Relaxed point defects in MoZn3N4 (Pmn21)

Each is one defect in a periodic cell, named by the atoms that it adds and removes. Nearby atoms may have rearranged, and its site needn't be the most stable one. Unless it was free, the lattice is the bulk crystal's, which may come from another functional.

Zn in place of one N atom (Mo8N31Zn25, charge -1), loosely relaxed in r2SCAN:
64
Lattice="6.4993 5.6224 -5.2961 6.4993 -5.6224 -5.2961 -6.4993 5.6224 -5.2961" pbc="T T T"
N 4.847 3.738 -13.873
N 8.154 3.736 -13.873
Zn 3.263 4.729 -13.217
Mo 6.502 4.114 -13.073
N 1.772 1.888 -11.323
N 4.781 1.778 -11.158
N 8.218 1.779 -11.158
N 6.499 4.577 -11.226
N 3.252 4.826 -11.196
N 1.711 7.446 -11.211
Zn 6.499 0.939 -10.56
Mo 3.204 0.954 -10.592
Mo 9.795 0.954 -10.592
Zn 4.831 3.719 -10.565
Zn 8.167 3.72 -10.563
Zn 1.63 3.755 -10.593
Mo 3.24 6.582 -10.581
Zn 1.618 9.372 -10.571
Zn 0.021 0.663 -8.746
N 3.161 1.004 -8.712
N 9.835 1.002 -8.713
N 3.239 6.58 -8.73
N 4.965 -1.787 -8.564
N 8.033 -1.788 -8.562
N 4.925 3.756 -8.556
N 8.074 3.755 -8.555
N -1.548 3.876 -8.579
N 1.55 3.884 -8.581
N -0.002 6.448 -8.574
N 6.499 0.833 -8.536
Mo 6.5 4.618 -8.015
Zn 3.237 -0.893 -7.92
Mo 6.499 -0.928 -7.935
Zn 4.856 1.856 -7.939
Zn 8.144 1.854 -7.939
Mo -0.001 4.714 -7.943
Zn 3.283 4.712 -7.932
Zn -1.646 7.442 -7.88
Zn 1.643 7.439 -7.878
Zn -1.676 2.046 -7.843
Zn 1.692 2.065 -7.832
N 6.498 4.554 -6.175
N 6.498 -0.961 -6.08
N -0.001 4.68 -6.082
N 4.727 -3.734 -6.027
N 3.247 -0.796 -5.9
N 4.787 1.824 -5.916
N -1.715 1.861 -5.864
N 1.716 1.864 -5.858
N -3.276 4.813 -5.917
N 3.275 4.814 -5.919
Zn 6.499 -4.671 -5.72
Zn 0 0.882 -5.378
Zn 4.868 -1.868 -5.295
Zn 6.499 0.945 -5.308
Mo 3.261 0.959 -5.282
Zn -1.644 3.794 -5.283
Zn 1.643 3.798 -5.28
Zn 4.879 3.75 -5.274
N 3.26 0.953 -3.432
N -0.001 0.804 -3.282
Zn -1.617 1.898 -2.755
Zn 1.616 1.896 -2.755
Zn 3.22 -0.917 -2.633

Zn in place of one N atom (Mo8N31Zn25, charge -3), loosely relaxed in r2SCAN:
64
Lattice="6.4993 5.6224 -5.2961 6.4993 -5.6224 -5.2961 -6.4993 5.6224 -5.2961" pbc="T T T"
N 4.898 3.774 -13.9
N 8.026 3.777 -13.885
Mo 6.457 4.646 -13.305
Zn 3.272 4.721 -13.223
N 6.399 4.646 -11.445
N 1.695 1.819 -11.289
N 4.79 1.853 -11.233
N 8.199 1.902 -11.189
N 3.221 4.811 -11.213
N 1.654 7.457 -11.22
Mo 3.251 0.918 -10.696
Zn 1.61 3.722 -10.669
Zn 6.488 1.02 -10.586
Mo 9.758 1.06 -10.56
Zn 4.814 3.74 -10.588
Zn 8.093 3.877 -10.615
Mo 3.161 6.574 -10.565
Zn 1.631 9.368 -10.593
N 3.298 0.889 -8.855
N 9.744 0.999 -8.695
N 3.219 6.618 -8.703
N 4.976 -1.837 -8.583
N -0.047 0.772 -8.638
N 6.482 0.851 -8.568
N 1.528 3.846 -8.635
N 4.896 3.77 -8.565
N 7.988 3.808 -8.573
N 0.01 6.459 -8.562
N 8.031 -1.753 -8.49
N -1.524 3.769 -8.535
Zn 1.642 1.856 -8.209
Mo 0.003 4.694 -7.952
Zn -1.625 7.491 -7.96
Zn 3.23 -0.943 -7.945
Mo 6.478 -0.9 -7.932
Zn -1.564 1.864 -7.905
Zn 4.807 1.854 -7.927
Zn 8.093 1.898 -7.944
Mo 6.433 4.637 -7.907
Zn 3.208 4.697 -7.946
Zn 1.595 7.515 -7.902
N 6.49 -0.953 -6.079
N 6.477 4.629 -6.057
N 0.021 4.765 -6.094
N 3.271 -0.903 -5.963
N 4.887 1.864 -5.958
N 4.813 -3.728 -5.893
N -1.88 1.871 -5.913
Zn 1.562 1.918 -5.938
N -3.25 4.755 -5.943
N 3.319 4.972 -5.945
Zn 6.498 -4.691 -5.378
Zn 4.872 -1.817 -5.256
Zn 6.472 0.93 -5.277
Zn 4.786 3.714 -5.319
Zn -1.57 3.77 -5.303
Zn -0.268 0.843 -5.208
Mo 3.448 0.839 -5.196
Zn 1.7 4.034 -5.195
N 3.266 0.915 -3.296
N -0.106 0.77 -3.182
Zn 1.598 1.864 -2.869
Zn 3.235 -0.976 -2.668
Zn -1.666 1.916 -2.609

Zn in place of one N atom (Mo8N31Zn25, charge +2, atomic moments summing to 0.8 μB), loosely relaxed in r2SCAN:
64
Lattice="6.4993 5.6224 -5.2961 6.4993 -5.6224 -5.2961 -6.4993 5.6224 -5.2961" pbc="T T T"
N 4.963 3.792 -13.861
N 8.031 3.793 -13.861
Zn 3.294 4.711 -13.235
Mo 6.497 4.677 -13.241
N 6.495 4.674 -11.389
N 1.726 1.759 -11.215
N 4.812 1.831 -11.199
N 8.182 1.832 -11.199
N 3.283 4.834 -11.227
N 1.752 7.485 -11.208
Zn 1.787 3.659 -10.738
Zn -0.004 0.919 -10.571
Mo 3.275 0.926 -10.585
Mo 9.718 0.927 -10.585
Zn 4.882 3.777 -10.582
Zn 8.108 3.779 -10.583
Mo 3.262 6.576 -10.577
Zn 1.63 9.4 -10.583
Zn 6.497 1.246 -10.354
Mo -0.003 4.665 -8.905
N 3.244 0.96 -8.746
N 9.749 0.96 -8.747
N 3.235 6.579 -8.73
N -0.003 0.817 -8.554
N -1.59 3.754 -8.634
N 1.584 3.755 -8.634
N 4.959 3.79 -8.563
N 8.033 3.79 -8.564
N -0.002 6.481 -8.62
N 4.959 -1.845 -8.425
N 8.035 -1.845 -8.426
N 6.496 0.817 -8.425
Mo 6.497 -0.953 -7.861
Zn 3.201 -0.912 -7.939
Zn -1.606 1.873 -7.927
Zn 1.601 1.874 -7.928
Zn 4.823 1.899 -7.919
Zn 8.169 1.9 -7.919
Zn -3.245 4.673 -7.944
Zn 3.239 4.674 -7.944
Mo 6.496 4.662 -7.939
Zn -1.612 7.501 -7.937
Zn 1.607 7.502 -7.937
Zn -0.004 4.739 -6.38
N 6.496 4.656 -6.083
N 4.767 -3.862 -5.92
N 6.497 -0.977 -5.942
N 3.209 -0.788 -5.93
N -1.706 1.852 -5.898
N 1.698 1.851 -5.898
N 4.742 1.863 -5.912
N -3.192 4.784 -5.91
N 3.186 4.784 -5.909
Zn 4.707 -1.962 -5.443
Zn 6.497 1.117 -5.446
Zn -0.004 0.937 -5.295
Mo 3.231 0.955 -5.281
Zn 4.862 3.777 -5.287
Zn -1.782 3.657 -5.091
Zn 1.775 3.656 -5.092
N 3.26 0.955 -3.434
N -0.002 0.791 -3.275
Zn -1.612 1.802 -2.632
Zn 1.608 1.803 -2.633

Zn in place of one N atom (Mo8N31Zn25, charge +4, atomic moments summing to 0.7 μB), loosely relaxed in r2SCAN:
64
Lattice="6.4993 5.6224 -5.2961 6.4993 -5.6224 -5.2961 -6.4993 5.6224 -5.2961" pbc="T T T"
N 5.013 3.79 -13.84
N 8.057 3.786 -13.831
Zn 3.32 4.695 -13.2
Mo 6.538 4.656 -13.218
N 6.526 4.544 -11.359
N 4.835 1.769 -11.254
N 1.751 1.834 -11.174
N 8.259 1.811 -11.218
N 3.324 4.836 -11.186
N 1.761 7.44 -11.2
Zn 1.661 3.804 -10.69
Mo 3.303 0.908 -10.636
Zn 6.544 0.966 -10.592
Mo 9.806 0.974 -10.597
Zn 4.851 3.642 -10.553
Zn 0.026 6.595 -10.599
Mo 3.297 6.588 -10.593
Zn 1.671 9.351 -10.557
Zn 8.158 3.696 -10.529
N 3.332 0.911 -8.767
N 3.291 6.583 -8.759
N 9.756 0.941 -8.746
N 6.532 0.78 -8.584
N -1.512 3.823 -8.596
N 1.57 3.838 -8.628
N 0.012 6.459 -8.568
N 8.094 -1.85 -8.481
N 4.98 -1.831 -8.526
N 0.029 0.845 -8.489
Zn 1.683 1.896 -8.501
N 4.998 3.751 -8.531
N 8.054 3.759 -8.522
Zn -1.662 1.887 -8.032
Mo 0.02 4.702 -8.026
Zn 3.298 4.683 -7.959
Zn -1.604 7.5 -7.965
Zn 3.266 -0.948 -7.942
Mo 6.512 -0.946 -7.92
Zn 4.921 1.834 -7.947
Zn 8.143 1.838 -7.928
Mo 6.527 4.601 -7.856
Zn 1.656 7.486 -7.944
Zn 0.399 2.391 -6.335
N 6.491 -0.908 -6.074
N 0.064 4.476 -6.122
N 6.531 4.614 -6.01
N -3.233 4.787 -5.951
N 4.831 -3.748 -5.889
N 3.215 -0.734 -5.9
N -1.566 1.843 -5.923
N 4.722 1.799 -5.907
N 3.334 4.827 -5.938
Zn 6.509 -4.703 -5.33
Zn 4.875 -1.836 -5.319
Mo 3.192 0.987 -5.324
Zn 4.894 3.738 -5.255
Zn -1.68 3.796 -5.216
Zn 1.759 4.116 -5.081
Zn -0.313 0.496 -5.008
N 3.262 0.955 -3.523
N 0.022 0.771 -3.135
Zn 3.256 -0.959 -2.668
Zn -1.603 1.885 -2.609
Zn 1.616 1.863 -2.621

Zn in place of one N atom (Mo8N31Zn25, charge -2, atomic moments summing to 0.7 μB), loosely relaxed in r2SCAN:
64
Lattice="6.4993 5.6224 -5.2961 6.4993 -5.6224 -5.2961 -6.4993 5.6224 -5.2961" pbc="T T T"
N 4.918 3.778 -13.874
N 8.02 3.788 -13.875
Mo 6.464 4.669 -13.286
Zn 3.268 4.712 -13.222
N 6.427 4.702 -11.418
N 1.696 1.828 -11.269
N 4.796 1.874 -11.218
N 8.197 1.893 -11.187
N 3.222 4.824 -11.214
N 1.648 7.463 -11.213
Mo 3.262 0.928 -10.69
Zn 1.616 3.737 -10.668
Zn 6.482 1.018 -10.577
Mo 9.74 1.022 -10.577
Zn 4.831 3.767 -10.589
Zn 8.093 3.858 -10.598
Zn -0.017 6.547 -10.558
Mo 3.159 6.58 -10.571
Zn 1.62 9.377 -10.589
N 3.31 0.888 -8.849
N -0.062 0.772 -8.658
N 9.727 0.986 -8.72
N 3.222 6.613 -8.71
N 4.971 -1.835 -8.582
N 6.483 0.835 -8.559
N 1.538 3.843 -8.634
N 4.914 3.777 -8.563
N 8 3.801 -8.564
N 8.031 -1.773 -8.493
N -1.516 3.767 -8.543
N 0.014 6.439 -8.549
Zn 1.63 1.843 -8.28
Zn 3.231 -0.942 -7.94
Mo 6.474 -0.914 -7.928
Zn -1.595 1.863 -7.933
Zn 4.819 1.859 -7.931
Zn 8.089 1.892 -7.937
Mo 0.012 4.676 -7.943
Zn 3.22 4.694 -7.95
Mo 6.452 4.65 -7.924
Zn -1.611 7.491 -7.938
Zn 1.598 7.516 -7.909
N 6.48 -0.955 -6.079
N 6.472 4.637 -6.077
N -0.008 4.763 -6.083
N 3.259 -0.907 -5.953
Zn 1.606 1.88 -5.998
N 4.787 -3.762 -5.909
N -1.886 1.886 -5.936
N 4.888 1.886 -5.95
N -3.264 4.77 -5.942
N 3.259 4.905 -5.933
Zn 6.493 -4.689 -5.397
Zn 4.868 -1.853 -5.261
Zn 4.801 3.741 -5.296
Zn -1.601 3.778 -5.305
Mo 3.513 0.82 -5.193
Zn -0.296 0.9 -5.211
Zn 1.617 4.032 -5.17
N 3.281 0.924 -3.299
N -0.075 0.79 -3.209
Zn 1.619 1.862 -2.819
Zn 3.247 -0.968 -2.665
Zn -1.658 1.91 -2.626

Mo in place of one N atom (Mo9N31Zn24, charge +1), loosely relaxed in r2SCAN:
64
Lattice="6.4993 5.6224 -5.2961 6.4993 -5.6224 -5.2961 -6.4993 5.6224 -5.2961" pbc="T T T"
N 4.969 3.849 -13.837
N 8.029 3.849 -13.838
Zn 3.265 4.689 -13.167
Mo 6.499 4.721 -13.212
N 6.498 4.652 -11.372
N 4.873 1.715 -11.263
N 8.126 1.715 -11.264
N 1.741 1.801 -11.161
N 3.351 4.839 -11.155
N 1.8 7.502 -11.202
Zn -0.001 0.944 -10.563
Mo 3.313 0.922 -10.601
Mo 9.686 0.922 -10.602
Zn 4.93 3.638 -10.59
Zn 8.067 3.638 -10.591
Zn 1.87 3.67 -10.582
Mo 3.339 6.637 -10.589
Zn 1.64 9.405 -10.552
Mo -0.001 4.78 -8.916
N 3.373 0.908 -8.735
N 9.626 0.909 -8.735
N 3.294 6.617 -8.734
N 4.981 3.782 -8.56
N 8.017 3.782 -8.561
N -0.001 6.604 -8.639
N 0 0.906 -8.502
N 4.966 -1.812 -8.382
N 8.034 -1.813 -8.383
N -1.608 3.826 -8.409
N 1.608 3.825 -8.413
N 6.5 0.724 -8.175
Zn -1.809 1.764 -8.038
Zn 1.809 1.763 -8.038
Zn -1.661 7.541 -7.989
Zn 1.66 7.541 -7.991
Zn 3.234 -0.934 -7.872
Zn 4.901 1.891 -7.942
Zn 8.097 1.891 -7.942
Zn 3.3 4.719 -7.917
Mo 6.499 4.66 -7.913
Mo 6.501 -0.989 -7.692
Mo 0.001 3.218 -6.98
N 6.499 4.66 -6.054
Zn 0.001 5.941 -6.092
N 4.758 -3.821 -5.867
N 3.145 -0.784 -5.86
N -1.623 1.924 -5.923
N 1.622 1.923 -5.922
N 4.699 1.88 -5.906
N -3.245 4.803 -5.872
N 3.246 4.803 -5.872
N 6.499 -1.042 -5.706
Zn 6.5 1.18 -5.456
Zn 4.629 -1.951 -5.291
Mo 3.161 1.014 -5.292
Zn 4.859 3.782 -5.255
Zn -0.001 0.868 -5.221
Zn -1.564 3.911 -5.096
Zn 1.567 3.909 -5.095
N 3.204 0.995 -3.437
N -0.001 0.802 -3.223
Zn 3.199 -0.903 -2.621
Zn -1.6 1.862 -2.596
Zn 1.599 1.861 -2.595

Mo in place of one N atom (Mo9N31Zn24, charge +3, atomic moments summing to 1.8 μB), loosely relaxed in r2SCAN:
64
Lattice="6.4993 5.6224 -5.2961 6.4993 -5.6224 -5.2961 -6.4993 5.6224 -5.2961" pbc="T T T"
N 4.934 3.792 -13.864
N 8.032 3.925 -13.931
Mo 6.458 4.711 -13.26
Zn 3.249 4.676 -13.231
N 6.48 4.668 -11.415
N 1.687 1.764 -11.187
N 4.768 1.829 -11.176
N 8.112 1.756 -11.237
N 3.285 4.859 -11.185
N 1.74 7.485 -11.171
Zn 1.835 3.645 -10.702
Mo 3.253 0.93 -10.567
Mo 9.693 0.898 -10.569
Zn 4.903 3.739 -10.624
Zn 8.055 3.741 -10.582
Zn 1.69 9.446 -10.643
Mo 3.255 6.603 -10.538
Zn 6.356 0.904 -10.394
Mo -0.148 4.562 -9.034
N 9.71 0.927 -8.727
N 3.227 0.991 -8.719
N 3.144 6.523 -8.654
N -1.667 3.69 -8.622
N 5.051 3.686 -8.609
N 8.06 3.765 -8.557
N 4.999 -1.833 -8.453
N -0.054 0.849 -8.545
N -0.034 6.404 -8.455
N 7.985 -1.858 -8.386
N 6.492 0.748 -8.391
N 1.495 3.777 -8.419
Zn 3.246 -0.876 -7.97
Zn 3.459 4.55 -8.039
Zn 1.652 7.768 -8.018
Zn -1.671 1.831 -7.867
Zn 1.578 1.842 -7.872
Zn 4.838 1.834 -7.883
Zn 8.129 1.87 -7.913
Mo 6.525 4.633 -7.934
Zn -3.257 4.69 -7.908
Zn -1.645 7.504 -7.908
Mo 6.481 -0.981 -7.757
Mo 1.276 5.431 -7.06
N 6.472 4.633 -6.082
N 4.726 -3.903 -5.937
N 3.152 -0.804 -5.94
N 4.735 1.837 -5.881
N 3.103 4.747 -5.936
N -3.124 4.795 -5.891
N 6.481 -0.989 -5.772
N 1.67 1.825 -5.845
N -1.723 1.897 -5.833
Zn 4.576 -2.023 -5.456
Zn 6.466 -4.718 -5.278
Zn -0.037 0.904 -5.282
Mo 3.199 0.94 -5.257
Zn 6.49 1.199 -5.306
Zn 4.807 3.751 -5.285
Zn -1.409 3.86 -5.348
Zn 1.413 3.665 -5.119
N 3.239 0.945 -3.413
N -0.031 0.762 -3.262
Zn -1.639 1.809 -2.671
Zn 1.579 1.789 -2.618

Mo in place of one N atom (Mo9N31Zn24, charge +5), loosely relaxed in r2SCAN:
64
Lattice="6.4993 5.6224 -5.2961 6.4993 -5.6224 -5.2961 -6.4993 5.6224 -5.2961" pbc="T T T"
N 4.941 3.816 -13.892
N 8.052 3.817 -13.894
Mo 6.497 4.658 -13.273
N 6.499 4.629 -11.409
N 3.242 4.819 -11.26
N 5.037 1.624 -11.21
N 7.965 1.634 -11.217
N 1.782 1.715 -11.235
N 1.766 7.477 -11.124
Zn 1.783 3.614 -10.696
Zn 4.833 3.887 -10.663
Zn 8.163 3.869 -10.665
Mo 3.297 0.832 -10.619
Mo 9.698 0.834 -10.62
Mo 3.302 6.563 -10.57
Zn 1.652 9.408 -10.608
Zn 6.482 2.175 -9.604
N 3.226 0.878 -8.798
N 9.767 0.88 -8.799
Mo -0.001 4.507 -8.774
N 3.295 6.497 -8.712
N -0.004 0.771 -8.598
N 4.991 3.63 -8.643
N 8.006 3.636 -8.641
N 5.029 -1.847 -8.466
N 7.964 -1.848 -8.468
N 1.581 3.648 -8.541
N -1.583 3.651 -8.539
N -0.001 6.471 -8.448
N 6.497 0.78 -8.22
Zn -1.721 7.559 -8.232
Zn 1.718 7.56 -8.233
Zn 3.277 -0.986 -7.986
Zn 9.715 -0.985 -7.99
Zn 3.261 4.598 -7.98
Mo 6.498 4.603 -7.957
Zn -1.602 1.77 -7.903
Zn 1.595 1.767 -7.901
Zn 4.671 1.796 -7.789
Zn 8.314 1.795 -7.799
Mo 6.497 -0.986 -7.736
Mo 0.002 6.177 -6.49
N 6.496 4.627 -6.124
N 3.249 -0.804 -5.96
N 4.714 -3.905 -5.941
N -1.689 1.847 -5.883
N 1.683 1.845 -5.881
N -3.156 4.732 -5.937
N 3.15 4.734 -5.94
N 4.727 1.854 -5.822
N 6.497 -0.985 -5.712
Zn 6.497 1.066 -5.49
Zn 4.712 -2.007 -5.4
Zn 6.496 -4.717 -5.321
Zn -0.004 0.908 -5.3
Mo 3.19 0.939 -5.269
Zn -1.406 3.786 -5.297
Zn 1.399 3.786 -5.299
Zn 4.839 3.787 -5.309
N 3.2 0.873 -3.411
N -0.003 0.703 -3.286
Zn 3.234 -1.026 -2.681
Zn -1.579 1.816 -2.666
Zn 1.574 1.817 -2.666

Mo in place of one N atom (Mo9N31Zn24, charge +7), loosely relaxed in r2SCAN:
64
Lattice="6.4993 5.6224 -5.2961 6.4993 -5.6224 -5.2961 -6.4993 5.6224 -5.2961" pbc="T T T"
N 4.952 3.777 -13.894
N 8.042 3.777 -13.896
Mo 6.498 4.645 -13.275
N 6.498 4.637 -11.419
N 1.787 1.697 -11.254
N 3.247 4.824 -11.275
N 5.044 1.716 -11.087
N 7.958 1.717 -11.097
N 1.781 7.484 -11.145
Zn 1.854 3.57 -10.748
Zn 4.839 3.887 -10.672
Zn 8.155 3.88 -10.668
Mo 3.296 0.84 -10.603
Mo 9.703 0.837 -10.606
Mo 3.298 6.554 -10.577
Zn 1.646 9.408 -10.603
Zn 6.478 2.303 -9.406
Mo -0.005 4.553 -9.038
N 3.166 0.862 -8.794
N 9.829 0.861 -8.797
N 3.262 6.483 -8.716
N -0.002 0.76 -8.603
N -1.505 3.67 -8.607
N 1.497 3.673 -8.607
N 4.978 3.665 -8.623
N 8.012 3.661 -8.623
N 5.017 -1.861 -8.484
N 7.977 -1.864 -8.486
N 6.501 0.769 -8.179
Zn -1.72 7.535 -8.204
Zn 1.72 7.539 -8.193
N -0.004 6.298 -8.125
Zn 3.248 -0.996 -7.989
Zn 9.744 -0.998 -7.992
Zn 3.241 4.606 -7.983
Zn -1.552 1.785 -7.899
Zn 1.546 1.786 -7.9
Mo 6.498 4.638 -7.937
Mo 6.499 -1.025 -7.78
Zn 8.443 1.845 -7.816
Zn 4.538 1.856 -7.807
Mo 0 6.266 -6.275
N 6.497 4.64 -6.111
N 4.712 -3.926 -5.96
N 3.246 -0.799 -5.976
N -3.138 4.744 -5.955
N 3.133 4.742 -5.956
Zn 6.498 1.107 -5.89
N -1.688 1.841 -5.892
N 1.682 1.84 -5.892
N 6.498 -1.019 -5.752
N 4.715 1.862 -5.845
Zn 4.641 -2.052 -5.454
Zn 6.498 -4.716 -5.317
Zn -0.004 0.9 -5.307
Mo 3.195 0.93 -5.279
Zn 4.848 3.787 -5.305
Zn -1.54 3.721 -5.238
Zn 1.531 3.721 -5.242
N 3.231 0.858 -3.418
N -0.003 0.724 -3.289
Zn 3.252 -1.02 -2.685
Zn -1.597 1.785 -2.679
Zn 1.592 1.783 -2.677

Mo in place of one N atom (Mo9N31Zn24, charge -1), loosely relaxed in r2SCAN:
64
Lattice="6.4993 5.6224 -5.2961 6.4993 -5.6224 -5.2961 -6.4993 5.6224 -5.2961" pbc="T T T"
N 8.01 3.73 -13.929
N 4.914 3.803 -13.817
Mo 6.508 4.628 -13.292
N 6.657 4.718 -11.407
N 3.31 4.828 -11.267
N 8.2 1.778 -11.218
N 1.709 7.433 -11.227
N 1.691 1.856 -11.125
N 4.786 1.87 -11.084
Zn 1.669 3.825 -10.733
Zn 6.498 0.885 -10.6
Mo 9.718 0.881 -10.584
Zn 4.953 3.83 -10.591
Zn 0.03 6.557 -10.58
Mo 3.229 6.57 -10.594
Zn 1.631 9.354 -10.641
Mo 3.233 0.986 -10.504
Zn 8.178 3.657 -10.509
N 9.729 0.945 -8.735
N 1.535 4.088 -8.743
N 3.242 6.607 -8.732
N 4.968 -1.864 -8.618
N 8.007 -1.868 -8.645
N 6.482 0.79 -8.584
N 3.163 0.957 -8.627
N -1.55 3.785 -8.583
N 4.958 3.801 -8.554
N 0.027 0.807 -8.543
N 8.031 3.775 -8.514
N -0.065 6.51 -8.529
Zn 1.51 2.26 -8.265
Zn 3.254 -1.066 -8.027
Mo 6.503 -0.975 -8.002
Zn 9.694 -0.961 -8.007
Mo -0.042 4.748 -7.976
Zn 8.088 1.844 -7.946
Zn -1.616 1.857 -7.948
Zn 4.861 1.87 -7.888
Zn -3.262 4.712 -7.904
Zn 3.269 4.725 -7.926
Mo 6.48 4.661 -7.902
Zn 1.598 7.474 -7.936
Zn -1.679 7.533 -7.831
Mo 1.833 0.686 -6.479
N 6.492 -0.974 -6.144
N 0.029 4.638 -6.136
N 6.479 4.643 -6.051
N 3.274 -0.989 -5.983
N 4.767 -3.858 -5.889
N -1.817 1.897 -5.936
N 4.931 1.872 -5.922
N 3.203 4.752 -5.901
N -3.267 4.855 -5.854
Zn 1.654 3.296 -5.505
Zn 6.484 -4.714 -5.298
Zn 4.912 -1.953 -5.311
Zn 4.831 3.713 -5.27
Zn -1.622 3.803 -5.341
Mo 3.602 0.737 -5.092
Zn -0.128 1.233 -5.085
N 3.223 0.999 -3.225
N -0.071 0.81 -3.142
Zn -1.675 1.891 -2.588
Zn 1.597 1.866 -2.632

Mo in place of one N atom (Mo9N31Zn24, charge -3), loosely relaxed in r2SCAN:
64
Lattice="6.4993 5.6224 -5.2961 6.4993 -5.6224 -5.2961 -6.4993 5.6224 -5.2961" pbc="T T T"
N 4.82 3.725 -13.915
N 8.024 3.729 -13.922
Mo 6.424 4.535 -13.326
Zn 3.363 4.863 -13.028
N 6.43 4.701 -11.47
N 4.824 1.799 -11.269
N 1.692 1.795 -11.186
N 8.18 1.856 -11.165
N 1.687 7.438 -11.215
N 3.236 4.772 -11.078
Mo 3.285 0.892 -10.705
Zn 8.074 3.814 -10.661
Zn 6.522 0.8 -10.605
Zn 4.891 3.708 -10.615
Zn 1.655 9.354 -10.643
Mo 9.775 1.053 -10.536
Zn 1.585 3.702 -10.521
Zn -0.008 6.57 -10.528
Mo 3.198 6.557 -10.51
N 3.416 0.747 -8.889
N -0.092 0.626 -8.699
N 9.82 1.01 -8.655
N 4.965 3.744 -8.596
N -1.643 3.787 -8.614
N 8.015 3.795 -8.624
N 3.227 6.556 -8.645
N 5.008 -1.882 -8.539
N 6.522 0.811 -8.536
N 1.508 3.704 -8.535
N 0.025 6.467 -8.526
N 8.075 -1.75 -8.15
Zn 1.699 1.223 -8.063
Zn 3.26 -1.096 -7.958
Zn 4.839 1.843 -7.951
Mo -0.103 4.638 -7.975
Mo 6.486 4.659 -7.996
Zn -1.663 7.406 -8.015
Zn 8.149 1.887 -7.947
Zn 3.256 4.612 -7.925
Zn 1.595 7.459 -7.879
Mo 6.481 -0.915 -7.838
Zn -1.431 1.93 -7.845
Mo 1.487 3.004 -6.521
N 6.531 4.662 -6.133
N 6.435 -0.934 -5.977
N 3.125 -0.714 -6.017
N 4.868 1.834 -5.951
N 0.006 4.516 -6.047
N -3.244 4.765 -6.032
N 4.789 -3.682 -5.921
N 3.382 4.974 -5.895
N -1.835 1.82 -5.844
Mo 3.166 1.146 -5.471
Zn 6.446 -4.672 -5.385
Zn 0.142 1.092 -5.417
Zn 4.934 3.729 -5.385
Zn 4.729 -1.75 -5.314
Zn -1.614 3.732 -5.257
Zn 2.507 3.599 -4.471
N 3.143 1.051 -3.53
N -0.04 0.783 -3.3
Zn 3.209 -0.862 -2.782
Zn -1.627 1.844 -2.644
Zn 1.56 1.828 -2.616

Mo in place of one N atom (Mo9N31Zn24, charge +2, atomic moments summing to 0.9 μB), loosely relaxed in r2SCAN:
64
Lattice="6.4993 5.6224 -5.2961 6.4993 -5.6224 -5.2961 -6.4993 5.6224 -5.2961" pbc="T T T"
N 4.941 3.792 -13.863
N 8.033 3.907 -13.922
Mo 6.463 4.705 -13.253
N 6.482 4.664 -11.407
N 1.668 1.764 -11.186
N 8.145 1.782 -11.229
N 4.728 1.867 -11.17
N 3.279 4.867 -11.19
N 1.739 7.495 -11.171
Zn 1.802 3.662 -10.784
Mo 3.241 0.938 -10.565
Mo 9.703 0.908 -10.561
Zn 8.063 3.734 -10.583
Zn 4.892 3.764 -10.61
Zn 1.706 9.45 -10.637
Mo 3.26 6.616 -10.544
Zn 6.328 0.894 -10.434
Mo -0.126 4.561 -9.015
N 9.718 0.936 -8.701
N 3.228 0.98 -8.714
N 3.151 6.526 -8.665
N -1.669 3.687 -8.647
N 5.032 3.698 -8.596
N 8.051 3.772 -8.554
N 5.001 -1.835 -8.46
N -0.049 0.838 -8.54
N 7.997 -1.862 -8.401
N 6.49 0.76 -8.417
N -0.055 6.395 -8.392
N 1.458 3.757 -8.293
Zn 3.254 -0.895 -7.974
Zn 9.747 -0.937 -7.958
Zn 3.423 4.544 -8.031
Zn 1.62 7.736 -8.022
Zn -1.669 1.841 -7.874
Zn 1.587 1.822 -7.87
Zn 4.845 1.831 -7.889
Zn 8.126 1.864 -7.929
Mo 6.519 4.635 -7.929
Zn -3.248 4.682 -7.916
Zn -1.655 7.506 -7.907
Mo 6.477 -0.976 -7.77
Mo 1.247 5.418 -7.002
N 6.483 4.631 -6.076
N 4.743 -3.896 -5.945
N 3.16 -0.816 -5.943
N 4.741 1.839 -5.884
N -3.113 4.804 -5.898
N 3.121 4.755 -5.915
N 6.482 -0.966 -5.789
N 1.681 1.776 -5.846
N -1.716 1.911 -5.836
Zn 4.595 -2.023 -5.455
Zn -1.329 3.908 -5.406
Zn 6.452 -4.716 -5.271
Zn -0.043 0.905 -5.281
Mo 3.212 0.925 -5.254
Zn 6.492 1.171 -5.332
Zn 4.81 3.752 -5.286
Zn 1.429 3.633 -5.141
N 3.234 0.94 -3.406
N -0.034 0.76 -3.262
Zn -1.644 1.816 -2.671
Zn 1.576 1.792 -2.623
